Relaxed structures: amorphous Si50Ba25Zr25 oxide

A learned potential made each cell by melting and quenching, and DFT then relaxed it at 0 K.

A cell of the glass, with its volume free (Ba9O63Si18Zr9), relaxed in r2SCAN+rVV10:
99
Lattice="11.4727 0 0 0 11.4727 0 0 0 11.4727" pbc="T T T"
O 6.431 6.328 0.006
O 3.295 10.445 0.101
Si 8.055 6.124 0.322
O 7.145 0.879 0.428
Zr 0.3 1.313 0.39
O 8.387 4.602 0.605
O 9.787 1.312 0.756
Ba 5.724 3.23 1.015
O 11.286 8.816 1.118
O 8.825 10.3 1.072
Si 8.449 0.401 1.249
O 0.872 2.979 1.433
O 3.306 4.4 1.603
O 8.418 7.211 1.556
Si 3.676 9.944 1.6
O 1.307 0.21 1.742
O 5.091 9.224 1.677
O 2.346 9.06 2.001
Ba 4.167 6.717 2.055
Si 2.208 3.477 2.266
O 3.035 2.088 2.62
Ba 10.336 4.273 2.713
O 3.729 11.159 2.712
O 5.955 5.133 2.78
Si 2.402 0.638 2.862
O 8.21 0.561 2.881
Zr 0.597 8.239 2.89
O 1.329 6.467 3.028
Si 8.589 7.273 3.207
O 10.203 7.486 3.435
O 7.731 3.262 3.461
O 1.506 3.98 3.647
O 8.283 5.781 3.826
Ba 6.151 10.357 3.848
Si 7.031 4.68 3.851
O 7.77 8.451 3.875
O 1.729 0.47 4.324
O 0.629 9.533 4.471
Zr 8.466 1.636 4.567
O 10.155 2.615 4.764
Zr 2.044 5.548 4.754
O 3.015 7.414 4.795
O 3.77 4.69 5.18
Si 1.595 10.591 5.237
O 6.426 4.462 5.356
O 3.094 9.997 5.378
Ba 9.677 9.15 5.544
O 9.627 0.251 5.576
O 5.317 8.639 5.578
Si 3.723 8.512 5.737
O 7.007 1.217 5.984
Si 5.044 4.798 6.158
O 0.683 5.317 6.221
Zr 11.039 1.471 6.371
O 1.342 2.625 6.359
O 0.96 11.176 6.625
O 5.205 6.219 6.854
O 8.286 7.17 6.892
Si 0.622 3.911 7.054
Zr 6.502 7.748 7.151
O 10.588 3.381 7.348
O 3.366 8.311 7.311
O 4.774 3.718 7.392
O 0.611 8.574 7.401
O 7.149 9.697 7.486
Si 6.707 1.143 7.586
O 9.757 9.879 7.94
O 5.295 0.572 8.063
O 6.951 2.673 8.25
Si 2.004 8.292 8.167
O 10.881 0.851 8.308
Ba 2.97 1.718 8.332
O 7.958 0.42 8.442
O 1.462 4.137 8.437
Ba 10.316 6.64 8.394
Si 8.289 10.276 8.455
Zr 0.101 10.453 8.604
Si 5.665 3.566 8.773
O 1.941 6.834 8.894
O 6.033 7.682 9.19
O 2.061 9.539 9.238
O 6.335 4.988 9.25
Ba 9.189 2.673 9.689
O 4.817 2.882 9.928
Si 0.814 4.071 9.96
O 10.802 4.631 10.009
Si 5.735 6.329 9.988
O 8.237 9.753 9.992
O 11.047 8.931 10.086
O 0.899 2.478 10.305
O 4.16 6.114 10.306
Si 2.558 6.358 10.331
Ba 5.712 10.565 10.363
O 0.591 11.224 10.574
O 8.889 6.958 10.654
O 1.848 4.996 10.796
O 2.261 7.562 11.348
Zr 1.417 9.427 11.344
Zr 9.497 8.814 11.38

A cell of the glass, with its volume free (Ba9O63Si18Zr9), relaxed in r2SCAN+rVV10:
99
Lattice="11.6959 0 0 0 11.6959 0 0 0 11.6959" pbc="T T T"
O 7.598 4.63 0.424
Zr 10.505 11.624 0.528
Zr 6.037 0.296 0.61
Ba 4.858 7.733 0.572
O 6.96 2.212 0.804
O 7.615 7.859 0.844
O 6.309 9.993 0.791
O 8.996 10.292 0.844
O 0.423 10.756 0.976
O 9.841 6.143 1.242
Ba 9.495 3.452 1.744
O 3.323 9.921 1.742
O 10.414 1.198 2.002
Zr 7.887 9.365 2.223
O 4.595 0.568 2.304
O 7.242 11.537 2.397
Si 9.734 6.785 2.724
Ba 5.4 3.063 2.828
O 9.662 8.394 2.809
Si 3.6 11.069 2.844
Ba 0.638 9.401 3.047
O 5.536 5.899 3.321
O 8.326 6.17 3.325
O 2.246 11.635 3.535
O 11.002 6.27 3.633
O 6.587 9.057 3.789
Si 7.566 0.26 3.89
Ba 0.392 1.613 3.983
O 7.658 1.857 3.996
Si 6.951 5.746 4.055
O 4.266 10.275 4.182
O 8.907 11.077 4.203
O 10.009 3.688 4.331
O 7.081 4.181 4.477
Si 5.748 9.998 4.795
O 11.396 10.979 4.964
O 6.454 11.468 4.986
Zr 8.503 3.015 5.43
Zr 10.963 5.26 5.394
Si 9.944 11.416 5.437
O 6.93 6.539 5.515
Ba 4.36 6.95 5.612
O 9.695 1.309 5.814
O 0.326 3.692 6.119
O 2.208 8.223 6.117
O 9.131 5.356 6.248
O 5.48 9.317 6.228
O 8.824 8.131 6.308
Ba 2.521 10.8 6.318
O 1.243 1.248 6.455
O 0.134 6.667 6.474
Si 8.185 6.657 6.549
O 9.386 10.697 6.785
Si 1.503 7.205 7.135
Si 0.934 2.605 7.19
O 7.514 2.802 7.307
O 2.546 5.878 7.292
Si 8.999 9.275 7.462
O 2.324 3.279 7.756
O 7.723 6.641 8.079
O 5.936 4.785 8.192
O 5.163 7.272 8.183
O 10.339 8.831 8.279
Si 6.452 3.266 8.449
Zr 5.441 9.323 8.352
O 7.713 9.638 8.402
O 11.658 2.39 8.534
Si 2.223 4.759 8.458
O 3.869 10.368 8.519
O 5.117 2.368 8.623
O 1.406 7.737 8.654
Ba 9.018 0.976 8.79
O 0.628 5.03 8.782
Si 6.286 6.266 8.787
O 3.146 4.608 9.751
O 7.261 3.153 9.909
Si 10.401 9.119 9.877
Si 0.351 2.325 10.155
Zr 3.854 2.641 10.158
Si 11.535 5.201 10.213
O 9.955 5.472 10.192
O 5.921 9.004 10.231
O 9.856 10.613 10.158
O 1.897 1.871 10.342
Si 1.328 7.75 10.283
O 6.612 6.297 10.352
O 9.228 8.184 10.514
O 0.181 8.928 10.487
O 7.281 0.001 10.674
O 10.929 1.33 10.741
Zr 7.696 9.74 10.842
O 0.097 3.751 10.95
O 0.67 6.401 10.931
O 2.669 8.174 10.992
Ba 2.531 10.796 11.049
O 4.472 0.988 11.189
Si 6.707 3.46 11.446
O 5.098 3.692 11.449
Zr 8.493 6.393 11.354

A cell of the glass, with its volume free (Ba9O63Si18Zr9), relaxed in r2SCAN+rVV10:
99
Lattice="11.4129 0 0 0 11.4129 0 0 0 11.4129" pbc="T T T"
O 0.519 4.766 0.022
Ba 6.487 5.597 0.149
O 7.236 8.299 0.141
O 3.859 6.625 0.354
O 0.914 1.746 1.028
O 9.872 2.846 1.033
Ba 2.219 10.807 0.982
O 3.933 1.718 1.131
O 4.786 9.016 1.065
O 11.311 7.207 1.31
Ba 2.672 4.128 1.431
Zr 10.308 5.1 1.522
Si 4.129 7.612 1.61
Si 11.188 2.35 1.97
O 8.365 4.953 1.982
O 7.973 10.705 2.071
O 5.758 3.425 2.202
Si 4.897 2.057 2.349
O 0.167 3.865 2.513
O 5.108 6.626 2.506
O 2.977 8.09 2.639
O 5.796 0.745 2.732
Si 7.392 0.531 2.888
O 8.192 1.915 2.908
Si 10.958 7.642 2.898
O 9.965 8.883 2.896
O 10.914 1.452 3.286
O 10.336 6.219 3.309
Zr 7.489 3.883 3.409
O 6.877 8.155 3.545
O 1.972 10.387 3.536
O 3.924 2.407 3.684
Zr 8.313 9.421 3.812
Si 5.963 6.887 3.876
O 0.797 7.942 3.872
Si 2.162 8.85 3.861
O 6.78 5.583 4.335
O 7.757 0.016 4.459
O 9.086 3.601 4.572
Zr 9.526 1.626 4.815
O 6.339 2.675 4.913
Ba 1.713 1.044 5.09
Si 4.741 2.731 5.09
O 4.962 7.161 5.116
O 1.718 3.996 5.282
O 2.844 8.66 5.328
O 4.341 4.199 5.678
Ba 10.822 5.156 5.677
O 8.723 8.879 5.665
O 10.65 11.388 5.708
O 4.431 1.505 6.093
Si 3.755 7.595 6.119
Zr 6.367 0.621 6.199
Si 2.828 4.607 6.207
O 5.911 10.141 6.187
O 10.709 2.566 6.327
O 2.849 6.236 6.371
O 8.254 1.508 6.536
Ba 6.313 5.683 7.108
Si 8.994 8.659 7.244
Si 10.992 10.949 7.237
O 1.244 10.896 7.369
O 9.407 7.089 7.456
O 4.479 7.984 7.503
O 2.767 3.961 7.73
O 8.636 4.288 7.747
O 10.312 9.536 7.679
Zr 9.437 2.406 7.821
O 6.404 0.376 8.14
O 7.729 9.073 8.185
Zr 5.7 9.801 8.16
O 3.876 10.738 8.173
O 10.486 0.617 8.336
Si 2.338 10.413 8.563
O 2.192 8.798 8.707
O 11.146 4.673 8.82
Zr 9.157 5.766 8.991
O 4.425 5.638 9.098
Si 3.202 4.604 9.163
O 7.356 6.173 9.309
O 2.009 5.756 9.512
Zr 3.33 7.507 9.725
Ba 0.851 2.055 9.85
O 9.566 2.337 9.918
O 5.064 8.477 9.945
O 2.047 11.282 9.893
Si 0.462 5.476 9.998
Ba 5.204 1.53 10.184
O 11.1 6.941 10.17
O 3.214 3.467 10.27
Ba 8.825 10.369 10.626
O 6.13 10.588 10.622
O 9.235 4.8 10.964
Si 8.875 3.164 11.115
O 7.311 2.906 11.165
O 1.901 8.093 11.185
Si 5.914 9.109 11.243
Si 0.3 8.063 11.297
O 11.047 9.482 11.344

A cell of the glass, with its volume free (Ba9O63Si18Zr9), relaxed in r2SCAN+rVV10:
99
Lattice="11.5043 0 0 0 11.5043 0 0 0 11.5043" pbc="T T T"
Ba 3.571 7.336 0.1
O 3.794 0.361 0.272
O 10.68 0.664 0.43
O 4.632 3.285 0.417
O 7.21 7.993 0.442
O 0.213 3.113 0.843
O 0.787 8.27 0.817
O 10.823 5.873 0.987
O 9.792 8.375 1.189
O 2.241 5.124 1.285
O 9.223 2.5 1.363
O 6.941 4.32 1.417
Zr 8.917 4.606 1.442
O 5.931 10.589 1.396
Si 10.767 1.957 1.46
Si 11.144 7.394 1.495
O 3.526 9.48 1.476
Si 4.31 10.882 1.453
Si 8.268 8.023 1.669
Si 5.497 3.718 1.76
Ba 2.329 2.194 2.288
O 8.305 6.561 2.332
O 4.589 4.928 2.41
Si 3.052 5.415 2.636
O 7.92 9.285 2.659
O 3.987 0.155 2.828
O 5.511 2.468 2.768
O 3.088 7.009 2.827
O 11.23 1.471 2.898
Si 6.487 10.095 2.859
Ba 11.017 10.419 2.899
O 11.274 7.473 3.144
O 9.294 4.382 3.364
O 5.451 9.034 3.504
Zr 3.462 8.8 3.595
O 2.359 4.516 3.806
O 1.9 10.096 3.843
O 6.719 11.285 3.907
Zr 5.092 1.183 4.308
Zr 8.257 5.812 4.389
O 6.46 6.5 4.638
O 1.535 1.119 4.684
Si 10.936 7.269 4.752
O 3.799 2.657 4.931
O 9.296 7.47 4.898
Si 2.173 11.222 5.009
Ba 11.01 3.097 5.156
Si 3.039 4.053 5.269
O 11.371 5.915 5.428
O 3.557 8.055 5.439
O 0.027 8.651 5.413
O 3.76 11.294 5.437
O 3.995 5.21 5.792
O 8.133 4.517 5.927
Ba 7.87 9.57 5.876
O 6.103 1.461 5.973
Zr 5.128 6.899 6.046
O 8.836 1.531 6.267
O 1.835 3.825 6.312
O 1.492 10.573 6.386
Si 0.288 9.518 6.788
Si 7.345 1.584 6.932
O 5.989 8.486 6.852
O 10.393 10.27 7.126
O 0.107 1.481 7.309
Ba 2.522 1.689 7.448
Si 7.58 4.427 7.42
O 6.272 5.435 7.619
Ba 1.417 6.065 7.688
Ba 3.752 9.524 7.67
O 7.413 0.199 7.845
Zr 9.972 0.758 7.831
O 7.12 2.932 7.83
O 0.878 8.68 8.025
O 4.164 6.772 8.196
O 8.727 5.008 8.368
Si 5.264 5.825 8.872
O 9.614 2.289 9.061
O 7.623 8.85 9.549
O 2.595 11.246 9.476
O 4.693 4.481 9.563
O 4.277 1.849 9.692
O 11.009 5.113 9.675
O 5.181 10.818 9.705
Zr 7.286 10.877 9.674
O 9.372 11.265 9.719
Si 9.414 5.113 9.813
O 6.11 6.641 10.023
Si 3.949 0.286 10.15
O 1.856 6.282 10.276
Ba 0.18 9.886 10.312
Si 3.983 3.294 10.434
O 2.383 3.469 10.435
O 8.784 6.547 10.409
Si 7.464 7.5 10.396
Zr 9.082 1.687 10.819
O 7.283 0.917 10.882
O 8.928 4.006 10.896
Zr 0.957 4.836 11.176

A cell of the glass, with its volume free (Ba9O63Si18Zr9), relaxed in r2SCAN+rVV10:
99
Lattice="11.2966 0 0 0 11.2966 0 0 0 11.2966" pbc="T T T"
O 9.687 1.597 0.061
Ba 10.899 10.419 0.134
Si 3.577 5.563 0.535
O 2.301 6.643 0.626
O 3.07 4.051 0.836
O 7.302 2.282 0.962
O 2.155 10.709 0.95
Ba 7.225 5.057 1.091
O 6.923 8.932 1.155
Si 8.734 1.597 1.37
O 4.744 6.109 1.493
O 0.635 3.466 1.552
O 2.991 1.87 1.84
Zr 5.385 1.919 1.794
Ba 3.999 8.975 1.761
O 8.346 0.074 1.91
O 8.828 6.623 1.957
O 5.544 11.146 1.958
Si 2.021 0.507 2.096
Si 2.22 3.396 2.146
O 0.451 0.956 2.209
O 10.227 9.046 2.215
Ba 11.273 6.331 2.337
O 9.58 2.408 2.488
Zr 8.421 8.422 2.523
O 5.497 3.721 2.71
Si 6.95 11.16 2.844
Si 11.15 2.382 3.116
O 2.872 4.556 3.212
O 6.709 1.329 3.511
O 2.626 11.175 3.481
O 1.521 2.683 3.619
Zr 4.868 5.41 3.584
O 7.226 9.855 3.74
O 10.793 3.946 3.942
O 6.568 6.529 3.925
O 1.32 8.036 3.914
O 3.818 7.167 3.991
O 10.845 1.359 4.494
O 8.878 7.719 4.507
Ba 10.98 9.828 4.642
O 8.48 5.024 4.755
Si 2.453 7.417 4.846
Si 7.878 6.527 4.942
Si 3.25 0.245 4.957
Zr 2.68 3.64 5.128
O 4.708 10.937 5.119
Si 9.823 4.265 5.183
O 3.468 1.84 5.279
O 4.487 4.508 5.405
O 1.828 5.936 5.394
Ba 5.672 8.769 5.689
Si 10.194 1.545 5.942
Ba 6.182 1.681 5.977
O 9.331 2.919 5.965
O 2.133 10.951 5.97
O 2.972 8.234 6.141
O 9.205 0.272 6.207
O 10.674 5.226 6.187
O 7.313 6.712 6.451
Si 0.909 5.362 6.645
O 1.702 3.979 6.91
O 0.041 1.469 7.089
O 0.529 8.919 7.249
O 8.001 9.634 7.441
Zr 2.43 9.715 7.498
Si 8.663 11.07 7.714
O 0.961 6.408 7.887
O 9.794 7.418 7.877
Ba 5.592 4.982 8.086
O 4.396 9.932 8.097
O 7.624 0.911 8.154
Si 11.273 7.781 8.218
O 5.7 7.644 8.338
Zr 7.893 7.719 8.295
O 5.225 2.307 8.445
Si 0.149 0.698 8.515
O 1.446 11.05 8.696
O 10.044 11.105 8.664
O 9.888 3.675 8.914
O 7.964 5.821 9.117
O 3.096 8.038 9.105
Si 4.631 8.628 9.055
Si 8.668 4.453 9.61
O 0.42 1.748 9.714
Ba 2.998 2.471 9.744
Zr 6.534 1.657 9.821
O 7.319 3.544 9.767
O 0.365 7.89 9.802
Zr 1.872 6.451 9.922
O 7.851 8.642 10.061
O 1.086 4.639 10.163
O 3.85 5.533 10.203
O 5.193 8.999 10.546
O 6.88 11.049 10.596
Zr 10.897 3.312 10.729
Si 6.77 9.485 10.933
O 4.99 1.941 11.146
O 9.377 4.629 11.112

A cell of the glass, with its volume free (Ba9O63Si18Zr9), relaxed in r2SCAN+rVV10:
99
Lattice="11.3727 0 0 0 11.3727 0 0 0 11.3727" pbc="T T T"
O 4.394 3.926 0.014
O 2.239 5.344 0.377
O 8.394 1.346 0.541
O 6.824 3.334 0.463
O 0.786 1.365 0.674
O 8.65 8.121 0.65
Si 8.931 11.311 1.139
Si 5.484 3.958 1.203
Zr 10.638 6.892 1.384
O 1.36 7.543 1.446
O 7.824 10.21 1.636
O 6.052 5.366 1.691
Si 1.94 6.078 1.842
Ba 0.935 10.286 1.98
Ba 10.427 3.045 2.322
O 9.166 5.783 2.272
Si 8.457 8.794 2.344
O 9.953 0.136 2.362
Ba 5.505 0.302 2.377
O 4.815 3.027 2.378
O 0.519 5.433 2.367
O 10.059 8.48 2.648
O 3.197 6.093 2.819
O 7.324 7.697 2.825
O 3.161 10.501 3.232
Zr 7.402 5.574 3.432
O 7.711 0.944 3.498
O 8.052 3.622 3.493
O 5.447 9.364 3.651
Si 4.716 3.289 4.027
O 8.113 9.453 3.985
O 5.718 4.539 4.34
Si 6.651 8.457 4.324
Si 4.026 9.816 4.373
O 5.852 6.986 4.494
Zr 9.08 11.215 4.499
O 3.364 3.932 4.585
Zr 4.088 5.995 4.644
O 5.404 1.983 4.659
O 0.379 3.424 4.67
O 11.16 10.815 4.733
Zr 7.436 2.383 4.897
Ba 10.879 6.187 4.851
O 3.367 8.415 4.996
O 9.608 1.891 5.069
O 8.221 5.798 5.233
O 4.514 10.761 5.568
Si 10.734 2.852 5.742
O 2.08 6.418 5.689
O 0.788 8.655 5.929
O 7.706 0.433 5.992
O 6.791 8.86 5.965
Si 2.258 7.961 6.119
Si 11.263 10.013 6.126
O 10.1 4.149 6.471
O 9.7 9.763 6.533
O 4.377 5.664 6.661
Zr 6.022 10.944 6.902
O 11.366 1.98 7.005
O 7.49 3.208 6.971
Ba 2.165 4.003 7.018
O 9.603 6.965 7.15
Zr 8.569 5.264 7.196
O 0.566 10.85 7.373
Zr 8.187 8.416 7.514
O 2.539 1.437 7.601
O 2.787 8.252 7.617
Si 1.049 0.993 7.777
O 5.709 1.434 7.873
O 7.089 6.586 8.085
O 4.678 10.118 8.211
O 7.397 10.158 8.189
Si 6.598 2.729 8.263
Zr 5.099 5.896 8.38
Ba 9.286 0.391 8.518
Si 3.798 8.932 8.812
O 5.885 4.052 8.856
O 0.468 5.008 8.885
O 9.127 4.643 9.144
O 3.333 5.149 9.337
O 4.685 7.65 9.284
O 0.604 1.12 9.381
O 9.086 8.531 9.422
O 7.555 2.172 9.537
Ba 3.763 0.649 9.76
Si 10.607 4.662 9.823
Ba 1.33 7.299 9.852
O 2.838 9.507 9.952
O 2.156 2.994 10.401
O 10.856 3.206 10.618
Si 0.743 2.153 10.68
Si 3.003 4.366 10.704
Ba 7.655 5.944 10.929
Si 9.541 8.955 10.88
O 10.445 5.784 11.034
Si 7.085 1.904 11.094
O 9.498 10.591 11.123
O 5.835 0.947 11.246
O 11.026 8.53 11.301
